Relaxed structures: amorphous SiO2/HfO2 with an oxide layer of 50% Nd and 50% Ra

Each slab has the added oxide between SiO2 below and HfO2 above. Learned potentials melted, quenched and relaxed it. DFT then relaxed only its middle, for up to 12 steps.

A slab (Hf24Nd4O106Ra4Si24), relaxed in r2SCAN:
162
Lattice="10.5 0 0 0 10.5 0 0 0 30" pbc="T T F"
O 7.79 6.24 5.366
O 4.939 6.402 5.418
O 10.41 6.859 5.356
O 6.233 4.165 5.591
O 9.533 4.225 5.697
O 2.525 7.428 5.741
O 0.733 9.463 5.728
O 2.498 0.951 5.906
Si 6.339 5.727 5.921
Si 9.263 5.832 5.949
O 10.414 1.648 6.013
O 7.831 2.153 5.988
Si 0.988 7.881 6.077
O 5.089 1.95 6.15
Si 1.001 0.464 6.354
Si 9.294 2.764 6.422
Si 6.422 2.822 6.459
Si 3.802 6.824 6.533
Si 3.625 1.691 6.818
O 2.949 3.075 7.305
O 6.349 5.993 7.528
O 4.55 7.909 7.498
O 3.467 5.588 7.567
O 9.305 6.053 7.573
O 0.857 7.606 7.679
O 1.061 4.887 7.916
O 0.977 0.293 7.96
O 9.174 3.035 8.046
O 6.599 3.22 8.046
O 7.126 8.416 8.003
O 3.947 0.714 8.051
Si 2.572 4.368 8.179
Si 5.906 7.375 8.233
Si 0.24 6.236 8.309
O 9.079 9.995 8.692
O 6.504 0.295 8.796
Si 7.905 3.385 9.023
Si 7.565 9.588 9.022
Si 0.058 10.384 9.225
Si 4.942 0.4 9.252
O 3.082 4.199 9.74
O 7.82 4.857 9.717
O 5.435 7.239 9.784
O 0.301 6.5 9.891
O 4.396 9.584 9.947
O 2.793 7.494 9.951
O 0.716 9.131 9.969
O 7.832 2.334 10.248
O 10.482 1.06 10.337
O 4.836 1.576 10.343
Si 1.274 7.703 10.428
Si 4.212 8.091 10.508
O 7.569 9.062 10.571
O 5.442 4.897 11.085
Si 7.066 5.15 11.124
Si 3.818 4.497 11.185
O 7.337 6.628 11.702
Si 4.824 1.731 11.935
Si 7.727 2.457 11.866
Si 10.452 1.178 11.959
O 1.146 7.701 12.033
Si 7.672 8.247 11.985
O 3.951 3.12 12.128
O 4.223 8.137 12.091
O 7.655 4.056 12.196
O 3.08 5.492 12.153
O 6.357 1.816 12.446
O 8.962 1.624 12.473
O 0.986 2.281 12.472
O 9.193 8.272 12.534
O 0.368 10.256 12.625
O 3.944 0.809 12.894
Si 0.18 8.678 12.974
O 6.673 8.736 13.109
Nd 5.331 6.612 13.508
Hf 2.477 2.19 13.75
Nd 1.588 5.87 14.02
Nd 3.233 9.291 14.07
O 0.925 8.338 14.338
O 9.895 5.347 14.571
O 3.506 6.954 14.745
O 2.307 3.794 14.783
O 2.144 0.8 15.013
O 6.778 6.813 15.156
Nd 6.988 9.337 15.503
O 4.714 9.541 15.581
O 9.013 8.391 15.683
Hf 8.839 6.464 15.826
O 7.586 0.776 16.629
Ra 10.449 3.256 16.65
Ra 0.689 9.289 16.915
O 0.111 6.276 17.041
O 7.781 5.681 17.309
Ra 4.489 0.987 17.413
Ra 4.891 6.27 17.391
O 6.336 9.4 18.267
O 1.828 4.227 18.384
Hf 7.82 0.409 18.539
O 9.245 9.471 18.576
O 2.467 10.386 18.686
O 6.064 4.214 18.799
O 9.567 4.361 18.872
O 9.233 1.738 19.023
Hf 0.542 5.893 18.97
Hf 7.731 5.424 19.244
O 0.91 7.933 19.172
O 4.145 7.957 19.174
O 6.336 1.373 19.532
O 6.557 6.931 19.77
O 3.764 2.197 19.908
O 9.309 6.708 19.916
O 2.372 6.112 20.054
Hf 5.872 8.716 20.07
Hf 2.481 3.903 20.242
Hf 2.569 8.064 20.299
Hf 9.624 8.635 20.289
Hf 2.46 0.701 20.399
O 1.1 2.156 20.36
Hf 9.72 3.042 20.392
Hf 5.767 3.078 20.357
O 7.753 3.991 20.832
O 7.772 9.532 20.791
O 4.308 4.439 20.949
O 0.613 4.551 20.909
O 0.911 9.683 20.934
O 4.059 9.75 20.925
O 2.498 3.111 22.529
O 5.996 3.11 22.529
O 9.496 3.11 22.53
O 2.495 8.36 22.53
O 5.997 8.36 22.532
O 9.496 8.36 22.532
O 2.498 0.386 22.725
O 5.999 0.385 22.724
O 9.496 0.384 22.729
O 2.5 5.636 22.722
O 5.996 5.635 22.725
O 9.498 5.633 22.728
Hf 0.748 4.522 23.013
Hf 4.248 4.521 23.014
Hf 7.746 4.522 23.013
Hf 0.747 9.771 23.016
Hf 4.247 9.772 23.014
Hf 7.747 9.771 23.018
Hf 2.498 1.858 24.112
Hf 5.998 1.856 24.112
Hf 9.497 1.857 24.113
Hf 2.499 7.106 24.112
Hf 5.997 7.106 24.114
Hf 9.498 7.106 24.114
O 0.748 0.709 24.539
O 4.249 0.709 24.538
O 7.746 0.709 24.543
O 0.748 3.148 24.483
O 4.247 3.149 24.485
O 7.743 3.148 24.484
O 0.75 5.956 24.538
O 4.248 5.958 24.541
O 7.746 5.959 24.538
O 0.747 8.396 24.487
O 4.243 8.399 24.484
O 7.747 8.399 24.489

A slab (Hf24Nd4O106Ra4Si24), relaxed in r2SCAN:
162
Lattice="10.5 0 0 0 10.5 0 0 0 30" pbc="T T F"
O 7.074 5.351 5.482
O 8.519 3.264 5.553
O 4.987 6.878 5.642
O 9.658 9.838 5.673
O 0.181 1.954 5.821
O 0.359 4.674 5.834
O 10.15 7.222 5.845
O 5.812 2.971 5.92
O 2.232 6.563 5.912
O 7.643 7.976 5.923
O 3.707 4.437 5.957
Si 6.57 6.749 6.132
Si 9.993 3.36 6.244
Si 7.146 3.866 6.15
Si 3.713 6.039 6.305
Si 9.18 8.419 6.349
Si 0.732 6.16 6.413
Si 0.029 0.477 6.473
O 3.584 1.677 6.565
Si 4.358 3.107 6.654
O 1.559 10.446 6.681
Si 2.772 0.63 7.524
O 6.54 6.491 7.721
O 7.267 3.893 7.775
O 9.779 0.637 7.917
O 9.819 3.483 7.856
O 3.912 6.239 7.909
O 0.684 6.24 8.043
O 9.44 8.628 7.968
O 3.672 9.899 8.125
O 4.418 3.445 8.224
Si 8.556 4.02 8.73
Si 5.299 6.483 8.732
O 2.139 1.494 8.752
Si 9.726 9.904 8.994
O 8.817 5.601 9.053
Si 10.336 6.167 9.436
O 5.179 7.95 9.477
Si 4.146 9.258 9.544
Si 4.42 3.885 9.734
O 0.701 10.036 9.728
O 8.407 2.952 9.934
O 5.367 5.267 9.851
O 8.643 0.085 10.021
Si 1.389 0.979 10.143
O 2.896 4.045 10.19
O 10.187 7.613 10.188
O 4.957 10.449 10.275
O 4.95 2.593 10.533
O 0.609 5.21 10.523
O 2.871 8.887 10.462
Si 8.907 1.584 10.689
O 0.078 1.754 10.797
O 2.968 6.408 11.003
Si 4.364 1.198 11.119
O 2.7 1.085 11.192
Si 2.1 5.032 11.205
Si 10.062 7.686 11.841
Si 2.713 7.856 11.768
O 7.991 1.602 12.035
O 8.947 6.591 12.216
Nd 6.359 7.376 12.261
O 1.156 7.714 12.361
O 9.542 9.118 12.418
O 5.145 1.159 12.54
O 2.272 4.553 12.74
O 6.933 9.477 12.78
Si 6.62 1.932 12.922
O 6.269 3.49 12.878
O 3.87 8.175 12.879
Si 8.342 9.257 13.536
O 5.727 5.989 13.733
Nd 4.327 4.268 13.846
Ra 8.25 4.999 14.303
O 6.9 1.444 14.416
O 7.951 7.848 14.352
Ra 5.085 9.903 14.814
O 8.955 10.102 14.785
O 4.331 2.274 15.383
Ra 1.588 1.421 15.816
O 9.892 2.9 15.966
Ra 1.853 7.315 15.959
O 9.807 6.622 16.12
Hf 8.828 8.367 16.221
Nd 8.18 1.445 16.256
O 3.69 4.515 16.343
O 6.344 3.789 16.425
Si 4.798 3.288 16.532
O 3.052 9.694 16.496
O 6.999 9.489 16.68
O 10.48 9.359 16.763
Nd 10.166 4.28 17.826
O 4.706 2.945 18.131
O 1.739 3.078 18.098
O 8.201 2.896 18.164
O 1.61 5.748 18.231
O 5.109 0.411 18.346
O 8.219 5.593 18.295
O 8.589 8.276 18.295
O 1.436 0.492 18.405
Hf 3.271 9.812 18.42
O 8.548 0.325 18.473
O 5.025 5.499 18.484
Hf 6.744 4.294 18.561
Hf 3.169 4.447 18.624
O 4.711 8.39 18.743
Hf 6.71 9.563 18.682
Hf 10.35 9.591 18.798
O 1.808 8.446 18.856
O 10.213 2.888 19.827
Hf 4.95 1.732 19.917
Hf 8.493 1.787 19.898
Hf 1.47 1.9 19.866
Hf 1.301 6.829 19.947
Hf 5.149 6.854 19.945
Hf 8.508 6.891 19.862
O 6.621 2.926 20.079
O 6.818 8.08 20.083
O 3.247 3.061 20.172
O 10.19 8.119 20.178
O 3.27 0.414 20.313
O 10.2 5.616 20.309
O 3.208 5.896 20.317
O 6.711 0.386 20.361
O 10.256 0.424 20.404
O 6.771 5.585 20.384
O 1.479 1.562 22.029
O 4.984 1.558 22.029
O 8.482 1.561 22.032
O 1.478 6.812 22.031
O 4.983 6.809 22.026
O 8.484 6.81 22.026
O 1.482 4.283 22.226
O 4.982 4.281 22.219
O 8.483 4.282 22.228
O 1.481 9.534 22.228
O 4.983 9.53 22.222
O 8.481 9.533 22.223
Hf 3.233 0.146 22.511
Hf 6.732 0.148 22.513
Hf 10.23 0.148 22.515
Hf 3.232 5.397 22.51
Hf 6.733 5.396 22.509
Hf 10.233 5.398 22.514
Hf 1.482 2.81 23.615
Hf 4.982 2.811 23.612
Hf 8.481 2.81 23.618
Hf 1.481 8.061 23.616
Hf 4.982 8.059 23.612
Hf 8.481 8.059 23.612
O 3.231 1.514 23.983
O 6.732 1.515 23.988
O 10.232 1.516 23.989
O 3.233 3.956 24.037
O 6.728 3.958 24.039
O 10.232 3.958 24.042
O 3.234 6.763 23.984
O 6.733 6.765 23.982
O 10.23 6.765 23.989
O 3.233 9.205 24.038
O 6.731 9.207 24.039
O 10.229 9.208 24.04

A slab (Hf24Nd4O106Ra4Si24), relaxed in r2SCAN:
162
Lattice="10.5 0 0 0 10.5 0 0 0 30" pbc="T T F"
O 1.726 0.815 5.358
O 8.563 4.352 5.412
O 8.873 7.211 5.491
O 9.904 9.843 5.479
O 4.494 1.259 5.557
O 7.326 1.817 5.682
O 9.898 2.016 5.716
O 2.766 3.223 5.739
Si 0.227 0.651 6.02
O 5.592 3.574 5.963
O 6.58 5.995 6.02
Si 2.967 1.622 6.05
Si 8.563 2.838 6.097
Si 8.208 5.837 6.067
Si 5.797 2.002 6.225
O 1.761 5.754 6.244
Si 9.53 8.482 6.307
Si 2.728 4.519 6.693
Si 5.654 4.928 6.829
O 0.451 7.987 6.861
O 4.114 5.325 6.954
Si 1.43 6.865 7.395
O 8.553 8.902 7.52
O 0.432 0.506 7.636
O 2.876 1.287 7.644
O 8.64 5.703 7.638
O 8.455 3.114 7.711
O 5.712 1.647 7.796
O 2.737 7.598 8.025
O 2.188 3.916 8.108
O 6.353 4.644 8.275
Si 7.969 4.474 8.485
Si 1.719 0.686 8.619
O 0.811 6.047 8.647
O 6.681 10.021 8.938
Si 8.082 9.222 9.017
Si 6.104 0.988 9.193
Si 1.529 4.753 9.294
O 2.136 9.8 9.25
Si 2.817 8.382 9.447
O 7.244 1.916 9.847
O 1.471 1.637 9.892
O 8.251 7.877 9.89
O 8.95 10.37 9.857
O 0.35 3.968 10.014
O 8.267 4.658 10.032
O 4.328 8.572 9.978
O 4.989 0.619 10.363
O 2.653 5.204 10.367
Si 8.392 1.139 10.718
O 1.966 7.698 10.653
Si 0.604 2.599 10.866
O 9.638 2.035 11.106
Si 4.938 9.605 11.068
Nd 9.014 6.293 11.182
Si 2.221 6.326 11.478
O 6.307 8.949 11.645
O 7.565 0.843 12.072
O 1.357 2.955 12.216
O 0.847 5.899 12.221
O 4.011 9.842 12.387
O 3.495 6.421 12.468
Ra 4.705 2.275 13.053
O 7.228 6.921 13.092
Si 6.87 8.548 13.129
O 6.595 4.24 13.527
Si 8.013 0.606 13.648
O 8.157 9.423 13.585
Hf 1.3 4.299 13.813
O 9.324 1.446 13.959
Si 4.199 9.481 14.02
Si 3.567 6.634 14.096
Si 6.605 5.704 14.178
O 5.704 8.872 14.184
O 3.253 8.203 14.388
O 6.811 1.206 14.543
O 2.496 3.02 14.613
O 5.059 6.165 14.555
O 10.116 4.388 14.716
O 3.85 0.286 14.808
O 2.423 5.747 14.754
Ra 1.107 0.688 15.004
Nd 8.08 3.14 15.318
O 7.592 5.628 15.425
Nd 9.644 6.017 16.545
O 9.205 0.319 16.581
Ra 3.77 3.872 16.897
O 0.464 7.964 16.866
O 6.484 3.315 17.177
O 8.137 7.849 17.223
O 1.522 1.894 17.329
O 9.189 3.731 17.312
O 1.1 5.114 17.614
Hf 9.595 9.264 17.558
Ra 6.423 0.521 17.838
Hf 0.406 3.376 18.178
Nd 1.936 7.35 18.672
O 3.524 5.721 18.776
O 3.168 9.434 18.803
O 3.694 1.869 18.855
Hf 7.269 4.025 18.859
O 8.698 5.769 18.898
Hf 2.035 0.681 18.988
Hf 7.327 7.484 19.063
O 0.489 9.642 19.132
O 8.09 2.197 19.268
O 5.699 8.556 19.29
O 8.427 9.302 19.255
O 6.194 5.847 19.375
O 0.503 1.772 19.652
O 5.588 3.578 19.98
O 0.074 4.104 20.087
O 0.311 7.274 20.348
Hf 4.418 5.502 20.43
Hf 4.299 9.306 20.472
O 5.432 0.468 20.561
Hf 4.396 2.17 20.684
Hf 9.401 2.304 20.698
Hf 9.62 5.695 20.724
Hf 9.749 9.108 20.721
O 3.457 7.403 20.916
O 2.789 0.47 20.955
O 3.224 3.939 21.047
O 8.209 4.069 21.043
O 8.264 7.454 20.988
O 9.047 0.418 21.229
O 1.077 2.197 22.595
O 6.327 2.197 22.601
O 1.075 5.698 22.596
O 6.324 5.699 22.602
O 1.074 9.197 22.596
O 6.323 9.198 22.602
O 3.606 2.198 22.795
O 8.854 2.199 22.799
O 3.603 5.697 22.795
O 8.852 5.701 22.799
O 3.602 9.198 22.796
O 8.852 9.199 22.799
Hf 2.491 0.448 23.079
Hf 7.741 0.449 23.087
Hf 2.493 3.946 23.08
Hf 7.742 3.949 23.085
Hf 2.49 7.447 23.08
Hf 7.739 7.449 23.088
Hf 5.077 2.196 24.185
Hf 10.329 2.198 24.183
Hf 5.075 5.696 24.186
Hf 10.328 5.698 24.183
Hf 5.074 9.197 24.186
Hf 10.328 9.197 24.183
O 1.123 0.449 24.551
O 3.93 0.448 24.608
O 6.372 0.447 24.558
O 9.182 0.449 24.612
O 1.124 3.946 24.551
O 3.931 3.948 24.61
O 6.372 3.947 24.556
O 9.184 3.95 24.611
O 1.123 7.448 24.554
O 3.93 7.448 24.608
O 6.371 7.448 24.561
O 9.183 7.45 24.612

A slab (Hf24Nd4O106Ra4Si24), relaxed in r2SCAN:
162
Lattice="10.5 0 0 0 10.5 0 0 0 30" pbc="T T F"
O 9.453 1.031 5.413
O 2.692 1.472 5.426
O 0.976 9.902 5.405
O 3.265 4.152 5.648
O 9.105 8.671 5.612
O 3.424 9.337 5.598
O 4.354 6.725 5.671
O 8.498 3.562 5.795
Si 9.963 10.041 5.925
O 0.69 3.065 6.044
Si 2.359 10.477 6.021
O 5.934 4.643 6.083
O 8.193 6.123 6.139
Si 9.647 2.476 6.208
Si 2.338 2.895 6.176
Si 4.397 5.188 6.286
Si 4.208 8.184 6.418
Si 7.524 4.675 6.523
Si 8.807 7.499 6.745
O 5.645 8.907 6.697
O 9.979 10.101 7.547
O 10.143 7.243 7.608
O 2.252 0.192 7.653
O 2.799 2.696 7.732
O 9.347 2.107 7.771
O 3.351 7.867 7.772
O 7.481 0.161 7.899
O 3.961 5.355 7.855
O 7.769 8.031 7.852
Si 6.704 9.219 7.882
O 7.533 4.379 8.11
Si 9.003 0.622 8.329
Si 2.952 1.328 8.597
Si 3.072 6.487 8.607
O 1.5 6.109 8.74
O 4.458 0.77 8.861
Si 0.228 7.016 9.1
O 5.923 9.138 9.288
Si 6.82 4.107 9.534
O 5.229 4.097 9.723
O 8.922 0.578 9.937
O 2.206 1.563 10.008
O 7.471 2.719 9.988
O 0.743 8.281 10.007
Si 5.228 10.385 10.024
O 9.735 6.219 10.071
O 3.728 6.394 10.084
O 7.328 5.299 10.471
Si 4.181 4.918 10.708
Si 7.804 1.4 10.811
O 6.373 0.62 10.952
O 4.14 9.759 11.02
O 2.939 4.054 11.135
Si 8.727 5.585 11.152
O 0.67 0.044 11.333
Si 1.625 1.329 11.485
Si 0.774 8.962 11.486
O 9.458 4.233 11.677
O 5.005 5.414 12.041
O 8.556 1.745 12.21
O 0.69 2.452 12.188
O 2.182 8.703 12.338
O 8.364 6.542 12.379
O 10.078 8.476 12.416
Si 3.428 9.774 12.464
O 2.82 0.854 12.558
Si 9.638 2.896 12.615
Ra 1.596 5.075 13.027
O 6.126 3.147 13.133
Si 5.38 4.552 13.355
Si 9.073 7.631 13.383
O 4.41 9.63 13.715
O 9.65 3.387 14.13
O 3.935 4.131 14.083
O 7.926 8.495 14.078
Nd 4.894 1.593 14.244
O 6.163 5.592 14.343
O 9.969 6.708 14.361
Nd 5.902 7.834 15.046
Nd 8.315 5.031 15.259
O 1.932 4.667 15.948
O 5.434 3.245 15.989
O 4.074 6.67 16.048
O 6.088 0.597 16.081
Hf 3.902 4.728 16.079
Ra 1.307 7.386 16.333
O 3.454 1.187 16.44
O 7.395 6.944 16.496
O 9.748 5.792 16.926
Ra 8.636 0.217 17.116
O 0.591 1.302 17.09
O 8.475 3.421 17.071
Hf 5.187 1.829 17.313
Nd 0.351 3.73 17.371
O 3.808 3.768 17.929
Hf 2.251 0.842 17.957
Hf 8.5 6.883 18.131
O 10.04 8.321 18.074
O 1.97 9.447 18.549
O 7.33 8.627 18.703
O 6.591 2.081 18.815
O 6.803 5.394 18.847
Hf 7.937 3.649 18.956
O 1.347 5.41 18.997
O 4.23 1.066 19.184
O 1.771 2.442 19.175
O 9.243 5.163 19.396
O 9.481 2.469 19.466
Hf 2.956 4.307 19.607
O 4.059 6.017 19.819
Hf 0.403 8.948 19.846
O 9.386 10.246 20.085
Ra 4.09 8.733 20.221
O 9.361 7.531 20.417
Hf 5.531 1.909 20.528
Hf 5.783 5.443 20.533
Hf 7.852 9.012 20.515
Hf 0.424 1.95 20.615
Hf 0.171 5.768 20.588
O 4.414 3.598 20.787
O 6.874 3.626 20.947
O 1.374 7.399 20.943
O 6.51 0.134 21.023
O 1.324 0.181 20.951
O 1.127 3.865 21.098
O 6.528 7.273 21.063
O 2.961 1.99 22.678
O 8.211 1.99 22.68
O 2.961 5.484 22.676
O 8.21 5.486 22.681
O 2.959 8.989 22.674
O 8.208 8.988 22.679
O 0.433 1.993 22.875
O 5.683 1.985 22.868
O 0.431 5.488 22.872
O 5.682 5.482 22.873
O 0.431 8.989 22.874
O 5.681 8.984 22.87
Hf 1.547 0.24 23.16
Hf 6.798 0.235 23.161
Hf 1.55 3.741 23.163
Hf 6.8 3.734 23.161
Hf 1.545 7.238 23.158
Hf 6.796 7.234 23.162
Hf 4.215 1.984 24.262
Hf 9.463 1.989 24.265
Hf 4.212 5.482 24.262
Hf 9.463 5.486 24.265
Hf 4.209 8.983 24.259
Hf 9.46 8.987 24.264
O 2.917 0.235 24.633
O 8.166 0.238 24.636
O 2.919 3.738 24.638
O 8.169 3.738 24.638
O 2.915 7.239 24.629
O 8.165 7.241 24.637
O 0.108 0.239 24.686
O 5.359 0.234 24.683
O 0.111 3.74 24.691
O 5.362 3.731 24.687
O 0.107 7.237 24.687
O 5.356 7.232 24.686

A slab (Hf24Nd4O106Ra4Si24), relaxed in r2SCAN:
162
Lattice="10.5 0 0 0 10.5 0 0 0 30" pbc="T T F"
O 9.097 1.572 5.317
O 8.231 4.339 5.406
O 7.171 6.848 5.407
O 8.261 9.441 5.463
O 0.413 10.182 5.707
Si 9.341 0.075 5.968
Si 8.939 3.014 6.109
O 5.529 4.785 6.078
Si 7.1 5.345 6.088
Si 7.196 8.347 6.095
O 5.653 8.899 6.113
O 3.192 10.084 6.058
O 5.599 0.946 6.292
O 2.897 3.779 6.531
O 10.487 3.394 6.62
Si 4.717 10.113 6.678
Si 1.708 10.411 6.69
O 1.726 1.472 7.129
O 7.702 2.66 7.133
Si 4.393 4.19 7.136
Si 1.526 3.075 7.194
Si 6.295 1.896 7.43
O 9.164 0.213 7.586
O 7.541 5.536 7.647
O 7.702 8.119 7.625
O 5.116 2.912 7.832
O 1.435 9.415 7.947
O 4.487 10.1 8.287
O 4.138 5.215 8.369
O 6.744 0.899 8.621
Si 7.386 6.855 8.591
O 1.603 3.578 8.727
Si 8.28 0.438 8.907
O 5.848 6.997 9.09
Si 1.28 9.119 9.52
Si 4.905 5.782 9.689
O 8.533 6.747 9.746
O 0.536 7.697 9.688
O 8.851 1.671 9.791
O 8.045 9.664 9.902
Si 4.086 10.119 9.888
O 0.016 5.028 10.029
O 2.805 9.119 10.117
Si 1.149 3.886 10.208
O 0.424 10.321 10.233
O 5.949 4.641 10.298
Si 10.044 6.555 10.291
O 5.388 9.506 10.609
O 0.703 2.472 10.844
O 3.975 6.393 10.785
O 3.669 0.911 10.874
Si 6.933 9.762 11.101
O 2.355 4.377 11.177
Si 8.292 1.842 11.316
Si 0.418 0.981 11.38
O 7.022 0.858 11.599
O 7.983 3.396 11.591
Si 6.546 4.216 11.744
O 10.169 6.696 11.899
O 9.509 1.178 12.205
O 7.08 8.811 12.334
O 1.546 0.531 12.441
Si 3.106 1.042 12.455
O 6.886 5.656 12.527
O 5.635 3.279 12.637
Ra 4.546 7.675 12.675
Si 2.462 4.175 12.779
O 2.917 2.607 13.049
O 0.905 4.565 13.264
Si 0.107 6.007 13.278
O 3.866 0.178 13.57
O 3.428 5.039 13.752
O 9.182 5.637 14.027
Si 7.503 5.858 14.035
O 0.804 7.071 14.244
Ra 6.488 10.229 14.422
Nd 4.993 3.514 14.752
O 7.345 7.272 14.758
O 6.993 4.62 14.935
Ra 9.339 3.597 15.841
Nd 9.616 7.471 15.829
O 4.675 1.627 16.085
Ra 2.814 6.516 16.148
O 8.42 9.399 16.112
O 4.471 8.868 16.221
Nd 3.073 0.016 16.297
O 7.446 1.686 16.295
O 1.037 8.747 16.7
O 0.161 5.671 16.913
O 0.019 1.419 16.994
Hf 8.738 0.436 17.145
O 5.113 4.09 17.117
Hf 5.744 2.028 17.775
Nd 5.746 8.684 18.154
O 4.508 6.728 18.326
O 4.473 0.335 18.421
O 7.135 6.665 18.437
O 1.881 0.125 18.529
O 7.146 0.348 18.473
O 7.201 3.489 18.506
O 1.888 3.622 18.587
O 9.892 3.575 18.562
O 1.907 6.986 18.646
Hf 0.782 8.773 18.645
Hf 5.78 5.089 18.74
Hf 0.667 1.956 18.841
Hf 0.471 5.369 18.881
O 9.851 7.352 18.932
O 9.655 10.042 18.86
O 4.732 2.814 19.381
Hf 3.257 10.447 20.041
Hf 8.439 3.487 20.083
Hf 8.262 6.869 20.086
Hf 3.342 6.978 20.058
O 4.393 8.749 20.073
Hf 8.239 0.181 20.207
O 9.686 1.731 20.207
Hf 3.17 3.629 20.176
O 4.408 5.253 20.297
O 9.552 5.269 20.33
O 2.12 1.773 20.538
O 7.435 8.77 20.512
O 1.868 8.878 20.507
O 7.066 5.189 20.583
O 1.864 5.325 20.598
O 7.173 1.819 20.687
O 3.098 0.03 22.249
O 3.1 3.533 22.25
O 8.35 0.037 22.256
O 8.35 3.527 22.255
O 3.1 7.031 22.254
O 8.349 7.032 22.255
O 0.571 0.031 22.444
O 5.822 0.033 22.445
O 0.572 3.533 22.447
O 5.822 3.531 22.448
O 0.571 7.032 22.448
O 5.823 7.031 22.449
Hf 1.687 1.782 22.731
Hf 6.94 1.782 22.741
Hf 1.688 5.283 22.736
Hf 6.937 5.281 22.738
Hf 1.687 8.782 22.735
Hf 6.937 8.783 22.736
Hf 4.35 0.03 23.834
Hf 9.603 0.031 23.839
Hf 4.35 3.53 23.837
Hf 9.603 3.531 23.84
Hf 4.351 7.03 23.838
Hf 9.602 7.031 23.838
O 3.056 1.782 24.204
O 8.307 1.785 24.218
O 3.056 5.282 24.211
O 8.307 5.283 24.211
O 3.056 8.786 24.209
O 8.307 8.785 24.209
O 0.251 1.78 24.259
O 5.498 1.779 24.263
O 0.249 5.282 24.262
O 5.498 5.28 24.262
O 0.249 8.782 24.262
O 5.497 8.781 24.26

A slab (Hf24Nd4O106Ra4Si24), relaxed in r2SCAN:
162
Lattice="10.5 0 0 0 10.5 0 0 0 30" pbc="T T F"
O 8.393 4.509 5.201
O 8.244 7.063 5.191
O 7.973 9.884 5.276
O 0.347 5.81 5.412
O 7.394 2.097 5.543
O 5.726 4.216 5.676
O 3.001 4.612 5.705
Si 9.213 5.822 5.728
O 9.852 1.128 5.88
Si 7.237 3.66 5.98
Si 8.273 8.459 6.033
Si 8.248 0.815 6.052
O 0.649 3.451 6.123
Si 1.443 4.853 6.216
O 4.195 2.248 6.312
Si 4.308 3.884 6.4
O 9.821 8.393 6.469
Si 0.405 1.994 6.76
O 1.873 1.411 7.01
O 1.326 9.439 7.279
Si 3.43 1.327 7.4
O 9.158 5.789 7.354
O 7.431 8.527 7.448
O 3.8 10.243 7.505
O 7.784 0.582 7.606
O 7.485 3.846 7.593
O 1.698 5.361 7.746
Si 0.031 8.687 7.872
O 4.382 4.26 8.004
O 3.086 7.684 8.067
Si 2.68 9.255 8.127
O 10.147 2.132 8.155
Si 8.338 4.94 8.451
Si 7.905 9.722 8.487
Si 1.965 6.646 8.685
O 0.535 7.417 8.742
O 9.495 9.501 8.816
O 3.798 1.893 8.872
Si 4.195 3.406 9.36
O 7.541 5.957 9.415
O 9.191 4.039 9.514
Si 9.927 2.599 9.667
O 2.492 9.455 9.754
O 6.991 9.613 9.798
O 5.569 3.632 10.156
O 2.509 6.745 10.251
O 4.745 8.203 10.32
O 0.792 2.865 10.446
O 3.071 4.015 10.351
O 9.152 1.496 10.56
Si 3.151 8.244 10.658
Si 6.159 8.746 10.884
Si 7.829 6.12 11.023
Si 2.068 3.189 11.38
O 6.93 7.436 11.43
O 9.323 6.237 11.51
O 6.665 1.901 11.595
Si 6.206 3.459 11.629
O 7.317 4.678 11.754
O 2.837 1.92 11.934
O 5.805 9.817 12.09
Si 9.377 1.119 12.162
O 2.954 8.492 12.225
O 0.192 0.275 12.42
O 1.574 4.222 12.528
Si 6.631 0.654 12.621
O 8.162 0.131 12.71
O 5.225 3.629 12.89
Ra 3.669 5.776 12.878
Nd 2.238 0.08 13.005
Nd 9.843 4.583 12.967
O 9.277 2.438 13.067
O 6.03 1.068 14.052
O 5.929 6.587 14.088
O 8.617 5.873 14.556
Ra 5.091 8.884 14.848
Hf 5.173 2.963 14.865
Si 7 5.829 14.934
O 6.893 4.21 15.146
O 3.421 1.8 15.152
O 3.84 4.396 15.234
O 2.304 9.998 15.263
O 0.034 3.969 15.485
Ra 8.562 0.972 15.902
Si 2.985 0.602 16.214
Hf 8.994 4.801 16.339
Nd 2.129 3.539 16.427
O 7.187 6.356 16.535
O 5.951 2.269 16.616
O 6.94 9.308 16.831
O 4.292 10.441 16.91
O 9.625 9.264 17.023
O 2.134 1.378 17.339
O 9.785 6.298 17.337
O 4.698 7.699 17.445
Hf 8.299 7.934 17.477
O 8.248 3.464 17.609
O 4.681 4.234 18.167
Hf 5.346 9.472 18.239
O 10.096 1.507 18.281
Hf 6.376 2.998 18.322
O 1.087 4.414 18.535
Hf 5.266 6.175 18.564
O 1.687 7.81 18.831
Nd 0.34 9.962 18.835
O 6.309 0.897 18.979
Hf 0.332 6.291 19.143
O 6.793 7.905 19.088
O 9.415 7.839 19.321
Hf 10.187 3.053 19.412
O 6.779 5.023 19.362
O 4.028 9.407 19.757
O 9.461 5.045 20.063
O 4.092 6.47 20.081
O 8.312 2.609 20.157
Ra 3.135 3.606 20.4
Hf 2.769 8.107 20.466
O 8.864 10.182 20.465
Hf 7.241 0.916 20.718
Hf 7.982 8.313 20.698
Hf 7.742 4.377 20.933
O 0.652 2.579 21.043
O 6.013 2.774 20.986
O 1.31 6.503 21.057
O 1.215 9.494 21.05
O 6.54 9.525 21.481
O 7.395 6.794 21.985
O 9.577 8.043 22.258
O 9.145 3.996 22.5
O 4.095 4.422 22.626
O 6.726 1.04 22.735
O 6.624 4.487 22.744
O 4.163 7.892 22.75
Hf 0.02 9.952 22.7
O 4.113 1.042 22.785
O 9.433 1.145 22.763
O 1.341 4.515 22.968
Hf 0.672 6.511 22.951
Hf 5.603 2.768 23.121
Hf 0.271 2.713 23.228
Hf 5.709 6.302 23.151
O 1.413 0.856 23.293
O 1.435 8.459 23.498
Hf 5.51 9.981 23.464
Hf 8.284 7.723 23.823
O 6.308 8.25 23.953
Hf 8.195 4.415 24.147
O 9.588 6.148 24.159
Hf 8.063 1.102 24.299
Hf 2.889 4.517 24.271
O 9.023 9.623 24.262
Hf 2.988 1.238 24.432
Hf 3.129 7.864 24.408
O 6.957 2.854 24.63
O 7.158 6.089 24.649
O 4.236 2.839 24.662
O 4.314 6.13 24.67
O 1.86 6.273 24.712
O 1.758 2.848 24.834
O 9.432 2.772 24.781
O 3.69 9.819 24.857
O 6.447 0.159 25.039
